Relaxed crystal structures

Ca5Y3S8 (R-3m), relaxed in r2SCAN:
{"group": "R-3m", "cell": {"a": 7.918, "c": 19.541}, "sites": [["Ca", "3a", 0, 0, 0], ["Ca", "3b", 0, 0, 0.5], ["Ca", "9d", 0.5, 0, 0.5], ["Y", "9e", 0.5, 0, 0], ["S", "6c", 0, 0, 0.2516], ["S", "18h", 0.1652, 0.8348, 0.5848]]}

Na3Nd5Se8 (R-3m), relaxed in r2SCAN:
{"group": "R-3m", "cell": {"a": 8.455, "c": 20.741}, "sites": [["Na", "9d", 0.5, 0, 0.5], ["Nd", "3a", 0, 0, 0], ["Nd", "3b", 0, 0, 0.5], ["Nd", "9e", 0.5, 0, 0], ["Se", "6c", 0, 0, 0.2527], ["Se", "18h", 0.1664, 0.8336, 0.5835]]}

Li5Zr3S8 (R-3m), relaxed in r2SCAN:
{"group": "R-3m", "cell": {"a": 7.348, "c": 18.253}, "sites": [["Li", "3a", 0, 0, 0], ["Li", "3b", 0, 0, 0.5], ["Li", "9d", 0.5, 0, 0.5], ["Zr", "9e", 0.5, 0, 0], ["S", "6c", 0, 0, 0.2504], ["S", "18h", 0.164, 0.836, 0.5861]]}

Li5Ti3S8 (R-3m), relaxed in r2SCAN:
{"group": "R-3m", "cell": {"a": 7.057, "c": 17.997}, "sites": [["Li", "3a", 0, 0, 0], ["Li", "3b", 0, 0, 0.5], ["Li", "9d", 0.5, 0, 0.5], ["Ti", "9e", 0.5, 0, 0], ["S", "6c", 0, 0, 0.2548], ["S", "18h", 0.1616, 0.8384, 0.5894]]}

Li3Ho5S8 (I4/mmm), relaxed in r2SCAN:
{"group": "I4/mmm", "cell": {"a": 7.699, "c": 10.797}, "sites": [["Li", "2a", 0, 0, 0], ["Ho", "2b", 0, 0, 0.5], ["Li", "4c", 0, 0.5, 0], ["Ho", "8f", 0.25, 0.25, 0.25], ["S", "4e", 0, 0, 0.2461], ["S", "8h", 0.25, 0.25, 0], ["S", "4d", 0, 0.5, 0.25]]}
